Relaxed structures: amorphous Al47Hf36W17 oxide

A learned potential made each cell by melting and quenching, and DFT then relaxed it at 0 K.

A cell of the glass, with its volume free (Al16Hf12O66W6), relaxed in r2SCAN+rVV10:
100
Lattice="10.7851 0 0 0 10.7851 0 0 0 10.7851" pbc="T T T"
Al 7.728 7.906 0.069
O 5.968 7.959 0.051
Al 7.343 3.365 0.182
O 10.14 4.49 0.205
O 4.089 5.319 0.286
O 8.822 2.451 0.392
O 10.519 7.571 0.412
O 9.254 10.233 0.857
O 4.459 10.54 0.897
Al 9.545 1.069 1.237
O 1.994 4.173 1.3
Hf 2.48 0.062 1.376
Hf 6.372 0.364 1.387
O 6.814 4.573 1.355
O 1.144 9.209 1.429
O 0.491 1.299 1.577
Al 9.953 8.858 1.618
O 8.276 8.005 1.775
O 2.554 6.965 2.243
O 8.123 1.222 2.356
O 2.976 1.686 2.429
Al 2.78 5.291 2.506
Hf 1.366 2.698 2.721
O 4.393 4.625 2.849
O 6.237 9.648 2.753
O 5.665 1.356 3.01
W 6.142 4.849 2.985
Al 7.163 8.222 3.143
O 10.258 3.73 3.243
O 2.925 9.889 3.178
O 6.401 6.579 3.3
Hf 1.588 8.29 3.329
O 10.366 9.036 3.398
O 1.882 4.476 3.763
O 0.266 6.574 3.765
O 7.055 3.716 4.001
Hf 4.593 10.723 4.149
Hf 7.475 1.607 4.212
W 0.039 4.948 4.442
O 0.992 1.849 4.557
O 7.868 8.278 4.765
Al 9.394 9.2 4.906
O 8.732 0.103 4.952
O 2.377 8.038 5.154
O 5.225 9.261 5.232
O 9.262 5.094 5.399
O 3.435 1.125 5.496
O 5.982 1.095 5.467
O 4.647 3.841 5.616
O 8.363 2.366 5.915
O 0.898 4.381 6
Al 4.755 2.183 6.084
O 10.49 8.414 6.144
O 1.533 10.23 6.087
W 1.373 1.204 6.176
O 5.202 6.657 6.38
Hf 6.394 8.187 6.412
Al 8.532 3.96 6.544
Al 8.688 0.745 6.708
O 10.493 1.09 6.86
W 1.876 8.429 6.872
O 7.056 4.601 7.192
Hf 5.017 4.91 7.212
O 8.439 9.723 7.178
O 1.903 6.669 7.284
O 7.883 7.016 7.543
O 2.183 2.111 7.55
O 3.283 9.018 7.708
O 9.836 3.778 7.804
O 5.029 2.64 7.887
Hf 0.971 5.005 7.86
Hf 9.542 8.09 7.928
O 7.519 0.986 8.165
O 5.976 9.113 8.167
O 3.168 4.659 8.453
O 10.282 6.229 8.597
O 0.732 8.658 8.566
Al 3.498 2.028 8.688
Al 7.491 5.621 8.694
Al 7.457 10.01 8.719
O 4.444 0.59 8.898
Al 6.053 1.443 9.087
O 5.754 5.725 9.078
O 0.996 3.666 9.391
O 7.991 3.939 9.444
O 10.342 1.515 9.562
W 9.887 3.19 9.641
O 8.508 8.854 9.556
Hf 4.566 9.57 9.775
O 3.575 7.736 10.009
O 1.566 6.015 10.101
O 8.233 6.341 10.223
O 2.493 10.04 10.236
O 6.513 10.563 10.16
O 3.174 2.682 10.265
W 2.657 4.47 10.327
Al 4.936 6.667 10.281
Al 10.013 6.112 10.399
Hf 1.604 8.212 10.38
O 6.121 2.184 10.722

A cell of the glass, with its volume free (Al16Hf12O66W6), relaxed in r2SCAN+rVV10:
100
Lattice="10.641 0 0 0 10.641 0 0 0 10.641" pbc="T T T"
O 5.054 0.541 0.022
O 1.84 5.342 0.024
O 7.696 10.032 0.013
O 4.001 3.45 0.062
W 5.786 4.39 0.097
O 9.496 5.439 0.069
O 3.475 8.004 0.083
O 10.395 10.029 0.191
Hf 7.117 1.359 0.251
O 0.969 3.124 0.669
Al 7.018 8.542 0.748
O 8.82 2.164 0.841
O 8.466 7.573 0.825
O 7.072 5.469 0.937
O 2.467 0.171 0.986
Hf 4.139 9.746 1.02
O 1.18 7.385 1.192
O 6.238 3.111 1.406
Hf 2.636 4.058 1.446
O 4.615 5.36 1.358
Al 8.676 6.013 1.7
O 5.723 8.749 1.919
Al 10.424 10.043 1.96
O 0.466 1.014 2.064
Hf 10.046 2.813 2.207
O 6.634 0.945 2.356
O 9.752 4.785 2.544
O 3.77 2.385 2.553
O 2.585 5.595 2.844
Al 5.535 2.412 2.926
W 1.71 7.517 2.868
O 8.962 10.109 2.892
Hf 2.38 0.933 2.978
O 1.125 9.291 2.952
O 4.01 10.3 3.017
O 1.407 3.027 3.24
Hf 4.576 5.918 3.275
O 8.437 6.619 3.45
O 3.484 7.84 3.363
O 8.933 2.054 3.62
Al 5.15 8.997 3.798
W 7.801 0.538 3.86
O 5.312 4.193 3.915
O 0.515 6.758 3.909
Al 9.806 5.594 4.147
O 5.776 7.224 4.225
O 6.764 9.704 4.242
O 6.353 2.01 4.516
O 1.739 0.953 4.91
Hf 1.198 2.945 5.239
O 10.265 4.125 5.202
Al 6.355 3.606 5.277
O 7.616 4.826 5.339
Hf 7.542 7.012 5.293
O 8.4 0.594 5.618
O 4.706 9.385 5.551
O 2.623 4.15 5.807
O 9.486 6.279 5.806
O 8.643 8.454 6.136
O 0.51 9.167 6.32
O 1.477 6.706 6.387
Al 9.063 4.645 6.519
O 4.387 5.871 6.565
O 0.246 1.716 6.751
Al 8.251 9.978 6.794
O 2.954 10.522 6.831
W 1.215 0.062 6.873
O 5.932 3.671 7.026
W 2.618 5.585 7.111
O 8.552 3.107 7.204
W 4.865 10.049 7.227
Hf 10.286 7.479 7.32
O 7.053 6.479 7.354
O 6.647 9.899 7.39
Al 5.74 5.361 7.581
O 4.811 1.083 7.967
Al 9.417 1.752 7.996
O 1.605 4.473 8.133
O 9.626 5.463 8.127
O 9.338 10.548 8.068
Al 7.084 3.007 8.264
O 4.439 8.79 8.398
O 3.057 6.623 8.645
O 1.103 10.548 8.638
O 8.889 8.118 8.775
O 7.864 1.599 8.99
O 0.714 7.493 8.992
O 10.459 2.457 9.238
O 7.263 4.508 9.293
O 5.102 5.561 9.272
O 2.592 1.763 9.421
Hf 8.075 6.432 9.545
Al 4.611 7.34 9.46
Al 4.287 1.829 9.593
O 5.858 2.734 9.605
Al 9.149 9.631 9.648
Hf 0.254 4.427 9.673
O 6.294 7.665 10.022
Al 1.961 7.076 10.126
Hf 1.057 1.147 10.367

A cell of the glass, with its volume free (Al16Hf13O65W5), relaxed in r2SCAN+rVV10:
99
Lattice="10.5169 0 0 0 10.5169 0 0 0 10.5169" pbc="T T T"
O 5.461 4.71 0.092
O 5.331 1.612 0.231
O 6.938 6.839 0.294
O 9.026 3.672 0.401
O 7.264 9.843 0.611
Al 4.754 3.217 0.836
Hf 7.387 4.819 0.796
O 0.826 1.215 0.921
O 1.665 8.447 0.903
O 8.821 1.167 0.958
Al 7.588 8.179 1.241
O 0.844 3.605 1.295
Al 9.958 2.505 1.398
W 1.579 10.18 1.64
Hf 6.841 1.152 1.708
O 6.645 3.148 1.71
Hf 0.585 6.963 1.736
O 2.127 5.49 1.758
O 4.652 6.457 1.873
O 9.188 7.67 1.947
O 3.943 3.449 2.41
O 7.337 5.752 2.729
O 2.911 10.431 2.727
Al 3.765 5.203 2.809
O 6.778 8.265 2.805
O 0.168 9.992 2.788
O 5.347 0.735 2.991
O 9.692 3.008 3.172
Hf 1.127 4.109 3.177
O 10.374 5.738 3.199
Al 5.782 6.811 3.184
O 7.813 0.146 3.284
O 1.787 7.643 3.386
O 1.785 2.224 3.563
Hf 8.706 6.67 3.843
Hf 3.707 1.534 4.029
Al 9.34 10.18 4.008
O 2.533 5.243 4.165
O 5.177 5.357 4.152
Hf 6.099 9.742 4.222
O 7.104 2.848 4.575
O 5.188 7.909 4.578
O 9.25 8.523 4.731
O 9.832 1.127 4.931
Al 0.945 1.758 5.044
W 8.836 3.068 5.007
Al 5.703 3.911 5.034
O 8.837 4.831 4.985
W 2.038 7.01 5.073
O 4.585 0.035 5.299
O 4.374 2.86 5.268
O 7.509 7.046 5.523
O 2.287 0.869 5.568
O 0.571 3.421 5.57
O 1.696 8.658 5.83
O 7.346 9.974 5.786
O 0.682 6.133 5.865
O 3.449 6.64 6.109
Hf 5.446 6.689 6.31
O 6.215 4.788 6.475
W 8.175 8.522 6.619
O 8.779 2.824 6.799
Al 0.926 4.628 6.853
Hf 3.505 0.081 7.004
O 9.68 9.547 6.978
O 6.327 8.213 7.264
Al 0.745 8.957 7.27
O 3.839 8.763 7.801
O 2.362 4.546 7.86
O 8.817 7.316 7.896
O 10.15 4.954 8.005
O 2.918 1.774 8.057
O 1.674 10.149 8.103
O 5.221 0.294 8.21
O 5.258 3.147 8.31
Al 6.164 4.678 8.27
Al 3.516 3.367 8.377
O 5.265 6.156 8.417
O 1.03 7.627 8.394
Al 5.602 9.102 8.608
Al 10.152 6.567 8.748
O 7.556 9.605 8.66
O 9.942 1.092 8.933
Hf 9.165 3.217 8.858
Al 5.864 1.658 9.062
O 7.66 4.577 9.122
O 7.599 1.733 9.192
O 0.692 3.126 9.346
Hf 1.462 1.23 9.38
Hf 2.785 8.344 9.51
W 8.646 0.013 9.826
O 3.087 6.413 10.021
O 4.826 8.355 10.049
O 3.28 3.358 10.184
O 9.865 9.32 10.173
Hf 1.763 4.711 10.312
O 0.148 6.135 10.417
Al 5.005 6.531 10.391
O 2.602 10.37 10.445

A cell of the glass, with its volume free (Al16Hf12O66W6), relaxed in r2SCAN+rVV10:
100
Lattice="10.7351 0 0 0 10.7351 0 0 0 10.7351" pbc="T T T"
O 1.242 8.574 0.006
O 3.872 9.043 0.086
O 7.84 7.169 0.209
O 4.507 1.334 0.277
O 9.301 9.63 0.447
Al 0.4 10.164 0.573
W 2.726 7.637 0.687
O 6.96 10.653 1.021
O 3.58 3.75 1.185
O 1.683 6.226 1.246
Al 6.344 6.285 1.175
Al 8.512 0.856 1.301
O 10.355 0.875 1.323
Hf 2.733 1.906 1.275
Al 0.862 4.682 1.431
O 6.03 8.07 1.486
O 1.984 10.695 1.537
Hf 7.952 8.801 1.756
O 8.637 2.603 1.895
O 0.938 2.921 1.939
O 5.861 3.381 2.084
O 7.582 5.52 2.28
O 4.922 6.049 2.362
O 3.073 8.188 2.442
O 10.217 4.871 2.503
O 9.413 7.745 2.473
Al 7.461 3.764 2.628
Al 4.382 4.408 2.659
O 8.654 10.494 2.904
O 3.667 1.534 3.04
Al 9.115 6.141 2.964
Al 10.01 3.088 3.135
O 2.483 4.716 3.3
Hf 4.998 7.908 3.335
Hf 2.781 10.234 3.396
O 0.62 9.732 3.613
O 4.659 9.817 3.604
O 7.055 8.312 3.81
O 10.078 1.53 4.13
O 8.358 3.664 4.131
W 9.914 10.498 4.265
O 4.778 4.15 4.462
O -0.001 3.832 4.745
O 8.958 6.232 4.761
O 1.012 6.488 4.797
Hf 4.148 2.162 4.917
W 1.634 4.66 4.861
O 3.963 7.097 4.891
O 2.6 0.789 5.003
O 8.939 9.301 5.25
O 2.532 3.229 5.511
O 2.502 9.226 5.466
Al 8.986 4.467 5.573
Al 4.675 5.59 5.598
O 6.305 6.555 5.593
W 7.407 7.993 5.632
Al 10.237 6.839 5.922
Al 2.413 7.432 5.917
O 5.487 1.288 6.007
O 0.179 0.087 6.215
O 2.73 5.535 6.213
O 6.481 9.286 6.442
W 1.924 10.676 6.582
O 10.248 5.225 6.701
O 0.639 7.908 6.69
O 7.89 3.919 6.94
O 8.642 7.443 6.893
Al 6.25 0.237 7.177
O 4.962 4.997 7.249
O 2.709 1.414 7.397
O 7.913 0.817 7.674
O 3.007 7.449 7.668
Al 6.551 4.667 7.933
O 1.828 3.963 8.086
O 2.132 9.811 8.142
Al 8.134 2.512 8.235
Hf 3.195 5.534 8.414
O 6.86 6.354 8.436
O 9.845 2.828 8.605
Hf 0.011 4.676 8.605
Hf 1.121 8.126 8.591
O 5.384 0.097 8.664
Al 2.679 2.563 8.706
O 9.808 8.495 8.851
O 6.725 3.246 9.04
O 1.29 6.209 9.052
O 9.342 5.975 9.194
W 8.176 7.341 9.167
O 7.362 9.093 9.237
Hf 8.961 10.393 9.188
O 3.977 3.62 9.251
O 0.128 0.181 9.635
O 1.836 2.026 10.148
O 8.551 1.392 10.237
O 3.593 6.552 10.256
Hf 10.546 2.181 10.537
Hf 5.366 10.319 10.512
O 0.154 4.203 10.607
Hf 5.349 3.341 10.691
O 5.927 5.172 10.671

A cell of the glass, with its volume free (Al16Hf12O66W6), relaxed in r2SCAN+rVV10:
100
Lattice="10.9325 0 0 0 10.9325 0 0 0 10.9325" pbc="T T T"
O 7.895 5.608 -0.001
O 3.677 0.388 0.083
O 10.89 6.92 0.064
Al 0.24 10.358 0.169
Hf 0.409 2.982 0.318
Al 1.505 5.934 0.396
O 0.885 0.965 0.625
W 5.568 1.148 0.572
O 8.967 10.75 0.808
O 5.399 4.242 0.858
O 9.521 2.692 0.958
O 8.582 8.243 0.954
Hf 9.387 6.445 1.333
Al 2.555 1.092 1.359
O 2.989 5.559 1.424
O 0.151 4.975 1.62
Al 8.727 1.365 1.675
O 6.966 1.536 1.672
O 1.994 2.855 1.661
O 0.222 9.483 1.653
O 4.271 1.87 1.768
Hf 3.722 3.747 2.368
O 7.762 5.642 2.614
Hf 9.341 9.514 2.6
O 2.475 10.758 2.567
O 1.752 7.701 2.682
O 4.744 7.996 2.89
Al 1.414 9.381 3.024
O 9.694 7.5 3.093
O 9.351 0.624 3.171
Al 0.55 4.374 3.249
O 5.092 5.176 3.247
Hf 3.183 6.604 3.189
O 7.382 9.397 3.406
O 4.863 10.685 3.64
O 2.208 4.735 3.718
O 10.692 2.906 3.872
W 5.679 9.143 3.916
W 6.733 5.303 4.019
O 4.08 3.01 4.15
O 10.863 9.765 4.143
Al 3.106 0.141 4.282
O 10.337 5.228 4.338
O 1.765 1.422 4.45
O 6.586 6.98 4.646
Hf 10.734 0.965 4.685
O 7.843 4.021 4.702
Al 10.107 6.898 4.692
O 2.368 9.504 4.702
Al 9.588 3.73 5.034
O 3.499 6.74 5.225
O 0.657 7.462 5.408
Hf 2.86 2.801 5.651
O 5.341 8.89 5.663
O 3.735 0.847 5.775
O 9.319 1.99 5.818
Al 0.998 9.215 5.793
O 8.874 7.103 5.918
O 5.787 4.978 6.061
Hf 5.199 6.897 6.355
O 0.354 10.76 6.396
O 2.175 4.562 6.696
Hf 2.028 6.597 6.697
O 8.52 9.671 6.7
O 10.044 4.059 6.755
O 1.167 2.283 6.94
O 4.388 2.749 7.217
Al 5.799 3.755 7.348
Al 4.401 0.947 7.361
W 8.338 8.098 7.375
O 1.53 8.554 7.471
O 7.276 2.812 7.571
O 6.651 7.364 7.626
W 9.058 2.595 7.656
O 3.823 6.788 7.859
O 5.704 0.116 8.044
Hf 0.923 0.717 8.123
Hf 0.771 4.07 8.22
O 0.779 6.123 8.199
O 2.954 0.444 8.287
O 9.69 1.05 8.297
O 9.635 7.556 8.475
O 5.911 4.637 8.902
O 9.699 3.604 9.041
O 7.557 9.076 9.199
Al 6.007 9.858 9.205
Hf 0.56 7.977 9.263
O 0.928 2.285 9.392
O 4.387 9.066 9.404
Al 3.885 7.388 9.524
Al 3.203 10.342 9.671
O 10.176 9.535 9.89
O 1.539 9.89 9.886
O 5.777 2.164 10.147
O 1.301 4.554 10.206
O 2.322 7.204 10.233
O 5.219 6.747 10.523
W 6.178 5.24 10.563
Al 8.556 9.436 10.578
O 6.189 10.453 10.904

A cell of the glass, with its volume free (Al16Hf12O66W6), relaxed in r2SCAN+rVV10:
100
Lattice="10.7808 0 0 0 10.7808 0 0 0 10.7808" pbc="T T T"
W 4.591 3.914 0.227
O 2.946 4.783 0.192
Hf 0.477 8.214 0.364
O 2.589 8.572 0.391
Hf 10.654 1.145 0.637
O 9.44 7.123 0.799
O 7.667 9.127 0.812
Hf 7.755 2.827 0.928
Hf 0.756 4.309 1.127
O 1.267 6.422 1.088
Hf 3.258 6.706 1.232
O 9.848 3.161 1.335
O 7.739 5.023 1.344
O 4.981 5.601 1.342
O 1.562 0.244 1.44
O 5.643 3.125 1.622
Al 6.021 8.802 1.619
Hf 3.457 10.284 1.679
O 10.675 9.021 2.079
O 5.528 10.499 2.078
Al 6.417 5.761 2.332
O 4.389 8.237 2.264
O 2.228 3.664 2.423
Hf 8.785 8.311 2.416
O 3.753 1.395 2.453
O 6.907 7.418 2.497
O 10.126 0.713 2.558
O 7.423 1.734 2.627
Al 5.561 1.441 2.749
Al 0.834 10.333 2.988
O 0.212 4.919 3.155
O 2.914 6.405 3.287
O 2.442 9.36 3.285
Al 8.62 0.727 3.376
O 7.919 9.882 3.438
Al 2.623 2.257 3.481
Al 1.985 4.915 3.803
O 9.742 7.167 3.808
O 5.874 5.121 3.877
Al 3.534 8.055 3.895
O 1.529 0.989 4.044
O 8.41 4.97 4.421
O 5.314 1.639 4.475
O 0.145 9.782 4.6
W 10.046 5.671 4.734
O 2.519 3.434 4.842
O 8.635 0.678 5.2
Al 7.568 9.972 5.198
O 1.15 5.474 5.302
O 4.535 8.204 5.28
O 7.465 2.904 5.425
W 6.607 4.525 5.421
O 8.048 8.417 5.634
W 1.043 0.043 5.754
O 2.817 10.751 6.149
O 10.034 3.841 6.215
O 6.142 10.38 6.158
O 0.361 1.669 6.283
O 5.225 3.772 6.288
Hf 5.739 1.697 6.373
O 9.846 6.478 6.381
Hf 1.306 3.7 6.486
Hf 9.057 2.115 6.588
O 7.135 5.707 6.633
O 2.09 7.733 6.675
Al 5.198 8.888 6.727
Hf 8.241 7.385 7.201
O 0.371 9.958 7.193
O 7.309 2.049 7.681
O 6.357 8.089 7.829
Al 3.211 0.068 7.869
O 2.316 2.92 7.912
O 1.368 5.253 7.906
O 4.595 1.176 7.998
O 4.04 9.312 8.08
W 1.819 6.942 8.174
O 9.374 0.915 8.284
O 8.847 8.933 8.48
Al 10.162 10.121 8.633
O 1.978 0.488 8.981
O 0.511 7.82 9.09
Al 7.796 1.264 9.23
O 8.015 6.639 9.334
O 3.278 7.097 9.277
O 6.639 10.647 9.267
Al 2.253 2.141 9.435
Al 5.154 0.978 9.733
O 5.485 4.579 9.722
Hf 7.137 8.799 9.653
Al 3.934 8.78 9.806
O 8.258 3.926 9.894
O 10.491 5.196 10.239
O 6.444 2.069 10.282
O 3.844 2.324 10.291
O 10.589 10.085 10.343
W 8.766 5.527 10.533
O 4.149 10.482 10.482
O 1.081 2.626 10.658
O 5.416 8.216 10.674
O 8.725 1.272 10.771
